Relaxed structures from a DFT study of the etch step (*O)3Si(OH) + FNO(g) → (*O)3SiF + OH(NO)(g) (FNO replacing OH) on amorphous SiO2 with 4.1 OH per nm²

They can include metastable forms and reference structures, such as a clean host or a free molecule. Learned potentials proposed many of the starting structures, and made any amorphous part.

A slab (1 F, 12 H, 1 N, 61 O and 29 Si atoms), relaxed in r2SCAN+rVV10 with the first 34 atoms held:
104
Lattice="12.0481 0 0 -0.1842 12.0409 0 0 0 27.5" pbc="T T F"
H 6.495 8.504 6
H 1.397 2.37 6.221
H 5.891 4.253 6.189
H 11.44 11.547 6.235
O 0.269 11.591 6.618
O 0.771 2.226 6.933
O 8.161 3.645 7.092
H 10.633 4.226 7.212
Si 6.606 3.958 7.436
Si 6.571 8.685 7.449
Si 0.771 0.764 7.654
O 7.192 10.182 7.743
H 2.94 4.14 7.884
Si 9.444 3.98 8.027
O 5.941 2.668 8.148
O 7.549 7.546 8.092
O 5.076 8.57 8.086
O 2.237 0.405 8.21
O 6.488 5.182 8.481
O 9.145 0.083 8.704
O 11.695 0.874 8.784
O 9.067 5.368 8.81
O 3.884 10.753 8.875
O 9.703 2.679 8.951
Si 7.654 6.183 8.968
Si 7.948 10.878 9
Si 3.326 0.06 9.347
Si 10.2 1.178 9.301
Si 4.285 9.267 9.312
O 8.806 9.659 9.647
O 2.968 8.441 9.835
O 6.863 11.426 10.101
O 5.329 9.28 10.562
O 2.308 11.819 10.685
Si 3.016 4.296 9.332
O 3.002 5.891 9.469
O 4.47 1.166 9.662
Si 5.368 2.516 9.671
O 4.389 3.752 9.986
O 1.814 3.583 10.158
O 7.316 6.416 10.535
Si 2.847 7.023 10.58
O 6.529 2.626 10.816
O 10.36 1.096 10.901
Si 9.2 9.467 11.212
O 1.409 6.787 11.3
O 10.695 9.973 11.484
O 11.735 3.282 11.554
O 4.133 7.034 11.581
Si 1.304 3.309 11.673
O 8.999 7.954 11.707
Si 7.116 11.493 11.705
O 9.052 3.184 11.773
Si 10.46 2.365 11.91
Si 4.961 8.405 11.913
O 7.981 0.864 12.023
Si 7.62 2.435 12.007
Si 7.651 7.083 11.962
Si 2.012 0.277 12.142
O 8.188 10.363 12.101
O 1.943 1.91 12.225
O 0.338 11.77 12.369
O 6.41 8.006 12.486
O 1.703 4.565 12.65
O 5.878 11.345 12.737
Si 1.187 6.113 12.766
Si 11.446 10.543 12.794
O 3.977 9.266 12.854
O 7.928 6.055 13.17
O 0.26 9.291 13.338
O 2.765 11.625 13.271
O 10.735 1.816 13.4
O 11.728 6.12 13.381
O 7.164 2.747 13.53
O 1.98 7.16 13.737
O 10.378 11.182 13.858
Si 3.375 10.282 13.962
Si 10.331 0.653 14.444
Si 1.186 8.446 14.375
Si 5.96 11.294 14.39
H 8.024 10.432 14.542
Si 8.232 6.499 14.72
O 9.701 7.221 14.719
O 8.776 0.884 14.799
Si 7.439 1.835 14.872
Si 11.186 6.616 14.855
O 2.291 9.499 14.888
O 7.132 10.268 14.869
O 4.575 10.699 14.941
O 6.257 0.741 14.979
H 7.031 8.385 15.123
O 7.107 7.445 15.35
O 0.149 7.769 15.426
O 8.348 5.161 15.642
O 11.242 0.79 15.78
H 11.861 1.532 15.855
H 9.277 5.023 15.91
O 11.034 5.376 15.887
H 7.622 3.714 16.022
H 11.664 4.655 16.073
O 7.476 2.755 16.179
F -0.027 3.13 16.743
N 10.356 2.706 17.125
O 10.303 2.378 18.174

A slab (1 F, 12 H, 1 N, 61 O and 29 Si atoms), relaxed in r2SCAN+rVV10 with the first 34 atoms held:
104
Lattice="12.0481 0 0 -0.1842 12.0409 0 0 0 27.5" pbc="T T F"
H 6.495 8.504 6
H 1.397 2.37 6.221
H 5.891 4.253 6.189
H 11.44 11.547 6.235
O 0.269 11.591 6.618
O 0.771 2.226 6.933
O 8.161 3.645 7.092
H 10.633 4.226 7.212
Si 6.606 3.958 7.436
Si 6.571 8.685 7.449
Si 0.771 0.764 7.654
O 7.192 10.182 7.743
H 2.94 4.14 7.884
Si 9.444 3.98 8.027
O 5.941 2.668 8.148
O 7.549 7.546 8.092
O 5.076 8.57 8.086
O 2.237 0.405 8.21
O 6.488 5.182 8.481
O 9.145 0.083 8.704
O 11.695 0.874 8.784
O 9.067 5.368 8.81
O 3.884 10.753 8.875
O 9.703 2.679 8.951
Si 7.654 6.183 8.968
Si 7.948 10.878 9
Si 3.326 0.06 9.347
Si 10.2 1.178 9.301
Si 4.285 9.267 9.312
O 8.806 9.659 9.647
O 2.968 8.441 9.835
O 6.863 11.426 10.101
O 5.329 9.28 10.562
O 2.308 11.819 10.685
Si 3.013 4.296 9.331
O 3.011 5.893 9.459
O 4.471 1.164 9.66
Si 5.364 2.515 9.667
O 4.383 3.747 9.987
O 1.806 3.599 10.16
O 7.32 6.419 10.536
Si 2.852 7.021 10.573
O 6.53 2.624 10.804
O 10.347 1.091 10.902
Si 9.2 9.472 11.214
O 1.41 6.785 11.283
O 10.687 9.993 11.495
O 11.731 3.269 11.558
O 4.136 7.029 11.577
Si 1.298 3.31 11.674
O 9.001 7.959 11.714
Si 7.109 11.489 11.704
O 9.045 3.18 11.769
Si 10.452 2.355 11.919
Si 4.962 8.402 11.911
O 7.959 0.863 12.044
Si 7.612 2.438 12
Si 7.656 7.081 11.966
Si 2.013 0.283 12.142
O 8.183 10.362 12.102
O 1.956 1.917 12.219
O 0.335 11.789 12.368
O 6.409 7.997 12.492
O 1.688 4.572 12.654
O 5.867 11.316 12.726
Si 1.18 6.123 12.751
Si 11.432 10.575 12.805
O 3.97 9.258 12.85
O 7.939 6.042 13.166
O 0.246 9.317 13.345
O 2.769 11.624 13.266
O 10.708 1.818 13.408
O 11.716 6.144 13.358
O 7.132 2.77 13.512
O 1.966 7.173 13.723
O 10.369 11.215 13.872
Si 3.373 10.28 13.956
Si 1.177 8.463 14.365
Si 5.957 11.273 14.376
Si 10.315 0.678 14.489
H 8.023 10.409 14.52
Si 8.247 6.438 14.726
O 9.698 7.19 14.745
O 8.757 0.961 14.838
Si 7.387 1.853 14.849
Si 11.196 6.624 14.842
O 6.234 0.73 14.943
O 2.289 9.502 14.885
O 7.136 10.263 14.867
O 4.577 10.679 14.939
H 7.017 8.291 15.146
O 7.11 7.357 15.383
O 0.147 7.781 15.42
O 8.376 5.076 15.612
O 11.238 0.769 15.802
H 9.282 4.888 15.922
O 11.093 5.368 15.867
H 7.557 3.717 16.017
H 11.802 4.749 16.043
O 7.288 2.779 16.16
H 11.053 1.541 16.365
F 10.24 2.933 17.075
N 8.908 2.5 18.027
O 8.939 1.411 18.229

A slab (1 F, 12 H, 1 N, 61 O and 29 Si atoms), relaxed in r2SCAN+rVV10 with the first 34 atoms held:
104
Lattice="12.0481 0 0 -0.1842 12.0409 0 0 0 27.5" pbc="T T F"
H 6.495 8.504 6
H 1.397 2.37 6.221
H 5.891 4.253 6.189
H 11.44 11.547 6.235
O 0.269 11.591 6.618
O 0.771 2.226 6.933
O 8.161 3.645 7.092
H 10.633 4.226 7.212
Si 6.606 3.958 7.436
Si 6.571 8.685 7.449
Si 0.771 0.764 7.654
O 7.192 10.182 7.743
H 2.94 4.14 7.884
Si 9.444 3.98 8.027
O 5.941 2.668 8.148
O 7.549 7.546 8.092
O 5.076 8.57 8.086
O 2.237 0.405 8.21
O 6.488 5.182 8.481
O 9.145 0.083 8.704
O 11.695 0.874 8.784
O 9.067 5.368 8.81
O 3.884 10.753 8.875
O 9.703 2.679 8.951
Si 7.654 6.183 8.968
Si 7.948 10.878 9
Si 3.326 0.06 9.347
Si 10.2 1.178 9.301
Si 4.285 9.267 9.312
O 8.806 9.659 9.647
O 2.968 8.441 9.835
O 6.863 11.426 10.101
O 5.329 9.28 10.562
O 2.308 11.819 10.685
Si 3.016 4.295 9.329
O 3.019 5.892 9.452
O 4.472 1.164 9.66
Si 5.366 2.514 9.668
O 4.384 3.746 9.988
O 1.808 3.599 10.159
O 7.321 6.417 10.537
Si 2.854 7.018 10.566
O 6.533 2.626 10.803
O 10.348 1.09 10.902
Si 9.197 9.475 11.216
O 1.408 6.777 11.267
O 10.682 9.996 11.506
O 11.73 3.268 11.552
O 4.134 7.027 11.575
Si 1.298 3.306 11.67
O 9 7.96 11.714
Si 7.106 11.49 11.706
O 9.046 3.178 11.779
Si 10.454 2.353 11.92
Si 4.959 8.401 11.91
O 7.959 0.863 12.037
Si 7.611 2.436 12.002
Si 7.654 7.085 11.964
Si 2.012 0.279 12.143
O 8.177 10.361 12.103
O 1.953 1.913 12.218
O 0.338 11.779 12.372
O 6.405 7.998 12.49
O 1.685 4.568 12.651
Si 1.176 6.12 12.734
O 5.864 11.324 12.73
O 3.965 9.255 12.848
Si 11.423 10.578 12.82
O 7.937 6.056 13.174
O 11.708 6.139 13.333
O 2.767 11.619 13.269
O 10.724 1.821 13.409
O 0.22 9.312 13.373
O 7.122 2.767 13.512
O 1.959 7.171 13.707
O 10.372 11.235 13.883
Si 3.368 10.272 13.958
Si 1.169 8.45 14.369
Si 5.948 11.282 14.382
Si 10.306 0.701 14.502
H 8.027 10.457 14.562
Si 8.232 6.475 14.729
O 8.736 0.948 14.807
Si 11.194 6.598 14.823
O 9.704 7.184 14.76
Si 7.377 1.852 14.854
O 2.283 9.49 14.883
O 7.132 10.276 14.873
O 4.572 10.672 14.939
O 6.215 0.738 14.951
H 7.031 8.357 15.14
O 7.11 7.418 15.37
O 0.154 7.735 15.422
O 8.337 5.125 15.642
O 11.206 0.887 15.816
H 11.807 4.642 15.816
O 11.101 5.292 15.806
H 9.255 4.926 15.893
H 7.531 3.733 15.992
O 7.312 2.788 16.156
H 10.749 1.075 16.655
F 9.752 1.398 18.019
N 8.904 2.791 18.229
O 8.135 2.632 19.014

A slab (1 F, 12 H, 1 N, 61 O and 29 Si atoms), relaxed in r2SCAN+rVV10 with the first 34 atoms held:
104
Lattice="12.0481 0 0 -0.1842 12.0409 0 0 0 27.5" pbc="T T F"
H 6.495 8.504 6
H 1.397 2.37 6.221
H 5.891 4.253 6.189
H 11.44 11.547 6.235
O 0.269 11.591 6.618
O 0.771 2.226 6.933
O 8.161 3.645 7.092
H 10.633 4.226 7.212
Si 6.606 3.958 7.436
Si 6.571 8.685 7.449
Si 0.771 0.764 7.654
O 7.192 10.182 7.743
H 2.94 4.14 7.884
Si 9.444 3.98 8.027
O 5.941 2.668 8.148
O 7.549 7.546 8.092
O 5.076 8.57 8.086
O 2.237 0.405 8.21
O 6.488 5.182 8.481
O 9.145 0.083 8.704
O 11.695 0.874 8.784
O 9.067 5.368 8.81
O 3.884 10.753 8.875
O 9.703 2.679 8.951
Si 7.654 6.183 8.968
Si 7.948 10.878 9
Si 3.326 0.06 9.347
Si 10.2 1.178 9.301
Si 4.285 9.267 9.312
O 8.806 9.659 9.647
O 2.968 8.441 9.835
O 6.863 11.426 10.101
O 5.329 9.28 10.562
O 2.308 11.819 10.685
Si 3.013 4.296 9.33
O 3.012 5.893 9.458
O 4.471 1.164 9.66
Si 5.364 2.516 9.667
O 4.382 3.747 9.987
O 1.805 3.599 10.159
O 7.321 6.419 10.536
Si 2.852 7.02 10.572
O 6.531 2.627 10.801
O 10.348 1.092 10.902
Si 9.199 9.473 11.215
O 1.41 6.784 11.281
O 10.685 9.994 11.499
O 11.73 3.271 11.557
O 4.136 7.029 11.576
Si 1.298 3.31 11.673
O 9.001 7.96 11.715
Si 7.109 11.49 11.704
O 9.045 3.181 11.773
Si 10.452 2.356 11.92
Si 4.962 8.401 11.911
O 7.96 0.865 12.037
Si 7.611 2.438 11.998
Si 7.656 7.082 11.966
Si 2.013 0.283 12.142
O 8.182 10.363 12.103
O 1.955 1.917 12.219
O 0.337 11.786 12.369
O 6.408 7.996 12.493
O 1.689 4.571 12.653
Si 1.181 6.122 12.748
O 5.868 11.321 12.729
O 3.97 9.258 12.849
Si 11.431 10.575 12.81
O 7.94 6.045 13.168
O 0.242 9.314 13.349
O 2.77 11.624 13.267
O 10.713 1.818 13.409
O 11.717 6.142 13.355
O 7.122 2.767 13.508
O 1.967 7.172 13.721
O 10.375 11.217 13.879
Si 3.373 10.279 13.956
Si 1.178 8.46 14.365
Si 5.955 11.276 14.38
Si 10.31 0.682 14.491
H 8.022 10.416 14.527
Si 8.248 6.442 14.727
O 9.701 7.188 14.747
O 8.745 0.955 14.812
Si 7.382 1.85 14.845
Si 11.199 6.62 14.84
O 6.225 0.732 14.95
O 2.289 9.5 14.884
O 7.134 10.265 14.871
O 4.576 10.676 14.94
H 7.019 8.297 15.15
O 7.113 7.362 15.386
O 0.152 7.772 15.421
O 8.379 5.082 15.617
O 11.214 0.79 15.814
H 9.29 4.89 15.91
O 11.094 5.356 15.858
H 7.575 3.722 15.99
H 11.81 4.744 16.033
O 7.293 2.789 16.15
H 11.001 1.553 16.38
F 10.199 2.935 17.129
N 8.91 2.185 17.932
O 8.575 2.84 18.76

A slab (1 F, 11 H, 59 O and 29 Si atoms), relaxed in r2SCAN+rVV10 with the first 34 atoms held:
100
Lattice="12.0481 0 0 -0.1842 12.0409 0 0 0 27.5" pbc="T T F"
H 6.495 8.504 6
H 1.397 2.37 6.221
H 5.891 4.253 6.189
H 11.44 11.547 6.235
O 0.269 11.591 6.618
O 0.771 2.226 6.933
O 8.161 3.645 7.092
H 10.633 4.226 7.212
Si 6.606 3.958 7.436
Si 6.571 8.685 7.449
Si 0.771 0.764 7.654
O 7.192 10.182 7.743
H 2.94 4.14 7.884
Si 9.444 3.98 8.027
O 5.941 2.668 8.148
O 7.549 7.546 8.092
O 5.076 8.57 8.086
O 2.237 0.405 8.21
O 6.488 5.182 8.481
O 9.145 0.083 8.704
O 11.695 0.874 8.784
O 9.067 5.368 8.81
O 3.884 10.753 8.875
O 9.703 2.679 8.951
Si 7.654 6.183 8.968
Si 7.948 10.878 9
Si 3.326 0.06 9.347
Si 10.2 1.178 9.301
Si 4.285 9.267 9.312
O 8.806 9.659 9.647
O 2.968 8.441 9.835
O 6.863 11.426 10.101
O 5.329 9.28 10.562
O 2.308 11.819 10.685
Si 3.015 4.294 9.33
O 3.007 5.89 9.457
O 4.472 1.165 9.661
Si 5.367 2.516 9.672
O 4.387 3.75 9.987
O 1.81 3.586 10.154
O 7.314 6.438 10.526
Si 2.851 7.019 10.572
O 6.52 2.619 10.829
O 10.334 1.092 10.904
Si 9.204 9.473 11.211
O 1.409 6.782 11.28
O 11.727 3.267 11.54
O 10.687 10.005 11.486
O 4.141 7.022 11.568
Si 1.296 3.304 11.667
O 9.008 7.964 11.715
Si 7.102 11.479 11.704
O 9.032 3.169 11.795
Si 10.449 2.36 11.917
Si 4.964 8.395 11.91
Si 7.599 2.43 12.032
Si 7.662 7.085 11.958
Si 2.013 0.278 12.144
O 7.939 0.852 12.072
O 8.189 10.364 12.104
O 1.951 1.911 12.22
O 0.333 11.787 12.372
O 6.413 7.996 12.493
O 1.688 4.564 12.644
Si 1.168 6.112 12.744
O 5.856 11.274 12.714
O 3.958 9.24 12.847
Si 11.432 10.571 12.803
O 7.961 6.017 13.113
O 11.707 6.125 13.345
O 0.235 9.31 13.34
O 2.763 11.61 13.269
O 10.737 1.822 13.402
O 7.13 2.742 13.558
O 1.953 7.159 13.722
O 10.369 11.212 13.878
Si 3.358 10.256 13.956
Si 1.151 8.439 14.364
H 7.981 10.281 14.359
Si 5.955 11.217 14.363
Si 10.348 0.692 14.477
Si 8.236 6.299 14.7
O 9.692 7.033 14.824
O 7.145 10.213 14.838
O 6.257 0.674 14.923
O 8.803 0.971 14.87
Si 7.407 1.794 14.857
Si 11.212 6.528 14.87
O 2.265 9.486 14.882
O 4.568 10.649 14.937
H 7.092 8.186 15.235
O 8.261 4.83 15.348
O 7.123 7.233 15.395
O 0.113 7.762 15.407
O 11.334 0.915 15.738
H 0.032 4.723 15.921
O 11.29 5.263 15.872
F 7.284 2.6 16.197
H 8.306 4.715 16.298
H 11.381 0.247 16.423

A slab (1 F, 11 H, 59 O and 29 Si atoms), relaxed in r2SCAN+rVV10 with the first 34 atoms held:
100
Lattice="12.0481 0 0 -0.1842 12.0409 0 0 0 27.5" pbc="T T F"
H 6.495 8.504 6
H 1.397 2.37 6.221
H 5.891 4.253 6.189
H 11.44 11.547 6.236
O 0.269 11.59 6.618
O 0.771 2.226 6.933
O 8.161 3.645 7.092
H 10.634 4.226 7.212
Si 6.606 3.958 7.436
Si 6.571 8.685 7.449
Si 0.771 0.764 7.654
O 7.192 10.182 7.744
H 2.94 4.14 7.884
Si 9.444 3.98 8.027
O 5.941 2.668 8.148
O 7.549 7.546 8.092
O 5.076 8.57 8.086
O 2.237 0.405 8.21
O 6.488 5.182 8.481
O 9.145 0.083 8.704
O 11.695 0.874 8.784
O 9.067 5.368 8.81
O 3.884 10.753 8.875
O 9.703 2.679 8.951
Si 7.654 6.183 8.968
Si 7.948 10.878 9
Si 3.326 0.06 9.346
Si 10.2 1.178 9.301
Si 4.285 9.267 9.312
O 8.806 9.659 9.647
O 2.968 8.441 9.835
O 6.863 11.426 10.101
O 5.329 9.28 10.562
O 2.308 11.819 10.685
Si 3.014 4.294 9.33
O 3.003 5.89 9.461
O 4.472 1.165 9.661
Si 5.366 2.516 9.673
O 4.386 3.75 9.987
O 1.809 3.586 10.154
O 7.307 6.441 10.522
Si 2.851 7.02 10.574
O 6.52 2.62 10.829
O 10.337 1.094 10.904
Si 9.202 9.471 11.212
O 1.41 6.786 11.288
O 11.727 3.272 11.542
O 10.687 9.998 11.49
O 4.14 7.024 11.571
Si 1.296 3.305 11.668
O 9.003 7.961 11.715
Si 7.103 11.48 11.704
O 9.033 3.169 11.794
Si 10.45 2.362 11.917
Si 4.964 8.397 11.911
Si 7.599 2.432 12.031
Si 7.656 7.082 11.956
Si 2.012 0.279 12.142
O 7.939 0.854 12.072
O 8.189 10.364 12.103
O 1.948 1.912 12.219
O 0.334 11.783 12.371
O 6.41 7.994 12.499
O 1.694 4.564 12.644
O 5.858 11.273 12.714
Si 1.178 6.112 12.752
O 3.958 9.244 12.847
Si 11.431 10.569 12.804
O 7.953 6 13.098
O 0.236 9.308 13.344
O 2.765 11.615 13.268
O 10.74 1.821 13.401
O 11.72 6.121 13.364
O 7.129 2.748 13.556
O 1.962 7.162 13.728
O 10.37 11.212 13.879
Si 3.363 10.264 13.955
Si 1.162 8.446 14.364
H 7.983 10.27 14.378
Si 5.96 11.218 14.364
Si 10.347 0.693 14.476
Si 8.273 6.26 14.68
O 9.696 7.067 14.788
O 7.14 10.206 14.842
O 6.262 0.676 14.919
O 8.804 0.978 14.869
Si 7.406 1.802 14.859
Si 11.213 6.558 14.871
O 2.27 9.495 14.882
O 4.57 10.656 14.937
H 7.05 8.078 15.232
O 8.418 4.792 15.319
O 7.129 7.132 15.406
O 0.129 7.771 15.417
O 11.332 0.915 15.74
O 11.242 5.306 15.903
H 8.979 4.69 16.092
H 0.025 4.882 16.125
F 7.279 2.61 16.192
H 11.371 0.249 16.427

A molecule (1 H, 1 N and 2 O atoms), relaxed in r2SCAN+rVV10:
4
pbc="F F F"
O 0.283 -0.539 0.482
H -0.106 -0.324 1.342
N -0.277 0.489 -0.365
O 0.1 0.374 -1.459

A slab (1 F, 12 H, 1 N, 61 O and 29 Si atoms), relaxed in r2SCAN+rVV10 with the first 34 atoms held:
104
Lattice="12.0481 0 0 -0.1842 12.0409 0 0 0 27.5" pbc="T T F"
H 6.495 8.504 6
H 1.397 2.37 6.221
H 5.891 4.253 6.189
H 11.44 11.547 6.235
O 0.269 11.591 6.618
O 0.771 2.226 6.933
O 8.161 3.645 7.092
H 10.633 4.226 7.212
Si 6.606 3.958 7.436
Si 6.571 8.685 7.449
Si 0.771 0.764 7.654
O 7.192 10.182 7.743
H 2.94 4.14 7.884
Si 9.444 3.98 8.027
O 5.941 2.668 8.148
O 7.549 7.546 8.092
O 5.076 8.57 8.086
O 2.237 0.405 8.21
O 6.488 5.182 8.481
O 9.145 0.083 8.704
O 11.695 0.874 8.784
O 9.067 5.368 8.81
O 3.884 10.753 8.875
O 9.703 2.679 8.951
Si 7.654 6.183 8.968
Si 7.948 10.878 9
Si 3.326 0.06 9.347
Si 10.2 1.178 9.301
Si 4.285 9.267 9.312
O 8.806 9.659 9.647
O 2.968 8.441 9.835
O 6.863 11.426 10.101
O 5.329 9.28 10.562
O 2.308 11.819 10.685
Si 3.027 4.298 9.328
O 3.032 5.894 9.451
O 4.468 1.166 9.66
Si 5.371 2.511 9.67
O 4.393 3.747 9.99
O 1.82 3.599 10.161
O 7.319 6.417 10.536
Si 2.859 7.017 10.568
O 6.529 2.611 10.812
O 10.355 1.098 10.9
Si 9.196 9.469 11.216
O 1.414 6.757 11.266
O 11.731 3.286 11.532
O 10.679 9.995 11.507
O 4.135 7.03 11.58
Si 1.294 3.311 11.665
O 9.003 7.954 11.708
Si 7.11 11.49 11.706
O 9.04 3.187 11.756
Si 10.45 2.374 11.903
Si 4.965 8.403 11.912
O 7.975 0.859 12.041
Si 7.615 2.432 12.009
Si 7.658 7.078 11.966
Si 2.003 0.273 12.141
O 8.172 10.353 12.101
O 1.946 1.916 12.234
O 0.328 11.783 12.374
O 6.409 7.994 12.489
O 1.7 4.559 12.664
Si 1.178 6.12 12.743
O 5.864 11.329 12.724
O 3.971 9.264 12.846
Si 11.412 10.578 12.825
O 7.943 6.045 13.168
O 11.716 6.134 13.338
O 2.762 11.63 13.274
O 10.723 1.851 13.392
O 0.221 9.323 13.377
O 7.142 2.762 13.519
O 1.965 7.178 13.703
O 10.343 11.236 13.873
Si 3.373 10.277 13.958
Si 1.167 8.453 14.372
Si 5.963 11.282 14.377
Si 10.337 0.716 14.481
H 8.032 10.427 14.536
Si 8.251 6.453 14.728
O 9.712 7.188 14.746
O 8.787 0.989 14.85
Si 11.198 6.585 14.839
O 6.252 0.734 14.943
Si 7.404 1.867 14.883
O 2.288 9.494 14.879
O 7.137 10.262 14.857
O 4.575 10.693 14.934
O 2.902 2.471 15.017
H 7.042 8.326 15.147
N 2.449 3.452 15.226
O 7.115 7.385 15.364
O 0.157 7.738 15.421
F 0.787 3.239 15.584
O 8.376 5.099 15.622
O 11.335 0.833 15.738
H 11.81 1.668 15.847
H 11.793 4.592 15.772
O 11.118 5.294 15.816
H 9.292 4.935 15.913
H 7.544 3.715 16.076
O 7.251 2.787 16.176

A slab (1 F, 12 H, 1 N, 61 O and 29 Si atoms), relaxed in r2SCAN+rVV10 with the first 34 atoms held:
104
Lattice="12.0481 0 0 -0.1842 12.0409 0 0 0 27.5" pbc="T T F"
H 6.495 8.504 6
H 1.397 2.37 6.221
H 5.891 4.253 6.189
H 11.44 11.547 6.235
O 0.269 11.591 6.618
O 0.771 2.226 6.933
O 8.161 3.645 7.092
H 10.633 4.226 7.212
Si 6.606 3.958 7.436
Si 6.571 8.685 7.449
Si 0.771 0.764 7.654
O 7.192 10.182 7.743
H 2.94 4.14 7.884
Si 9.444 3.98 8.027
O 5.941 2.668 8.148
O 7.549 7.546 8.092
O 5.076 8.57 8.086
O 2.237 0.405 8.21
O 6.488 5.182 8.481
O 9.145 0.083 8.704
O 11.695 0.874 8.784
O 9.067 5.368 8.81
O 3.884 10.753 8.875
O 9.703 2.679 8.951
Si 7.654 6.183 8.968
Si 7.948 10.878 9
Si 3.326 0.06 9.347
Si 10.2 1.178 9.301
Si 4.285 9.267 9.312
O 8.806 9.659 9.647
O 2.968 8.441 9.835
O 6.863 11.426 10.101
O 5.329 9.28 10.562
O 2.308 11.819 10.685
Si 3.025 4.296 9.328
O 3.029 5.893 9.451
O 4.469 1.165 9.661
Si 5.37 2.512 9.67
O 4.39 3.746 9.991
O 1.817 3.597 10.159
O 7.318 6.417 10.535
Si 2.858 7.017 10.566
O 6.527 2.614 10.813
O 10.355 1.099 10.9
Si 9.196 9.47 11.216
O 1.413 6.761 11.263
O 11.731 3.286 11.536
O 10.68 9.996 11.508
O 4.135 7.028 11.578
Si 1.294 3.309 11.664
O 9.003 7.954 11.708
Si 7.11 11.489 11.706
O 9.038 3.187 11.756
Si 10.448 2.374 11.904
Si 4.964 8.402 11.911
O 7.973 0.859 12.038
Si 7.614 2.431 12.009
Si 7.658 7.078 11.966
Si 2.004 0.274 12.142
O 8.174 10.353 12.101
O 1.949 1.917 12.233
O 0.329 11.783 12.375
O 6.408 7.993 12.49
O 1.705 4.562 12.657
Si 1.176 6.121 12.737
O 5.865 11.324 12.726
O 3.968 9.26 12.845
Si 11.413 10.579 12.826
O 7.944 6.043 13.165
O 11.714 6.133 13.33
O 2.762 11.627 13.274
O 10.718 1.852 13.394
O 0.22 9.321 13.377
O 7.141 2.759 13.52
O 1.964 7.175 13.702
O 10.347 11.237 13.877
Si 3.371 10.274 13.958
Si 1.165 8.45 14.372
Si 5.961 11.278 14.378
Si 10.335 0.718 14.483
H 8.036 10.446 14.578
Si 8.252 6.444 14.727
O 9.712 7.179 14.748
O 8.78 0.977 14.845
Si 11.198 6.577 14.834
O 6.245 0.731 14.942
Si 7.401 1.861 14.883
O 2.286 9.489 14.879
O 7.134 10.261 14.865
O 4.574 10.684 14.934
O 3.039 2.718 14.998
N 2.47 3.64 15.191
H 7.038 8.311 15.15
O 7.114 7.37 15.368
O 0.155 7.731 15.418
F 0.829 3.243 15.494
O 8.381 5.087 15.615
O 11.318 0.851 15.749
H 11.795 4.571 15.73
H 11.844 1.659 15.817
O 11.127 5.277 15.8
H 9.298 4.92 15.901
H 7.547 3.707 16.077
O 7.251 2.78 16.176

A slab (1 F, 12 H, 1 N, 61 O and 29 Si atoms), relaxed in r2SCAN+rVV10 with the first 34 atoms held:
104
Lattice="12.0481 0 0 -0.1842 12.0409 0 0 0 27.5" pbc="T T F"
H 6.495 8.504 6
H 1.397 2.37 6.221
H 5.891 4.253 6.189
H 11.44 11.547 6.235
O 0.269 11.591 6.618
O 0.771 2.226 6.933
O 8.161 3.645 7.092
H 10.633 4.226 7.212
Si 6.606 3.958 7.436
Si 6.571 8.685 7.449
Si 0.771 0.764 7.654
O 7.192 10.182 7.743
H 2.94 4.14 7.884
Si 9.444 3.98 8.027
O 5.941 2.668 8.148
O 7.549 7.546 8.092
O 5.076 8.57 8.086
O 2.237 0.405 8.21
O 6.488 5.182 8.481
O 9.145 0.083 8.704
O 11.695 0.874 8.784
O 9.067 5.368 8.81
O 3.884 10.753 8.875
O 9.703 2.679 8.951
Si 7.654 6.183 8.968
Si 7.948 10.878 9
Si 3.326 0.06 9.347
Si 10.2 1.178 9.301
Si 4.285 9.267 9.312
O 8.806 9.659 9.647
O 2.968 8.441 9.835
O 6.863 11.426 10.101
O 5.329 9.28 10.562
O 2.308 11.819 10.685
Si 3.014 4.296 9.331
O 3.011 5.893 9.46
O 4.471 1.164 9.66
Si 5.364 2.515 9.667
O 4.384 3.747 9.988
O 1.806 3.598 10.16
O 7.32 6.419 10.536
Si 2.851 7.021 10.574
O 6.531 2.623 10.804
O 10.348 1.091 10.902
Si 9.2 9.471 11.214
O 1.409 6.784 11.283
O 10.688 9.992 11.494
O 11.731 3.27 11.558
O 4.136 7.029 11.577
Si 1.299 3.31 11.674
O 9.001 7.959 11.714
Si 7.11 11.489 11.704
O 9.046 3.18 11.768
Si 10.452 2.356 11.918
Si 4.963 8.402 11.912
O 7.961 0.863 12.044
Si 7.613 2.438 11.999
Si 7.656 7.081 11.966
Si 2.013 0.283 12.142
O 8.184 10.362 12.102
O 1.955 1.917 12.22
O 0.336 11.787 12.37
O 6.409 7.997 12.492
O 1.689 4.571 12.654
O 5.868 11.318 12.726
Si 1.18 6.122 12.752
Si 11.432 10.573 12.805
O 3.971 9.259 12.851
O 7.939 6.043 13.167
O 0.245 9.316 13.347
O 2.77 11.624 13.266
O 10.709 1.818 13.408
O 11.717 6.141 13.36
O 7.132 2.77 13.511
O 1.967 7.173 13.723
O 10.367 11.214 13.869
Si 3.374 10.28 13.957
Si 1.177 8.462 14.366
Si 5.958 11.275 14.376
Si 10.316 0.677 14.487
H 8.02 10.399 14.497
Si 8.246 6.442 14.727
O 9.698 7.192 14.744
O 8.758 0.963 14.839
Si 7.388 1.854 14.849
Si 11.196 6.623 14.843
O 6.235 0.731 14.943
O 2.289 9.502 14.885
O 7.138 10.265 14.865
O 4.578 10.68 14.939
H 7.02 8.299 15.147
O 7.11 7.363 15.381
O 0.148 7.778 15.421
O 8.373 5.081 15.615
O 11.241 0.766 15.799
H 9.28 4.895 15.924
O 11.087 5.367 15.868
H 7.558 3.72 16.019
H 11.787 4.735 16.036
O 7.292 2.781 16.16
H 11.062 1.54 16.359
F 10.252 2.928 17.075
N 8.92 2.461 18.014
O 8.953 1.367 18.181
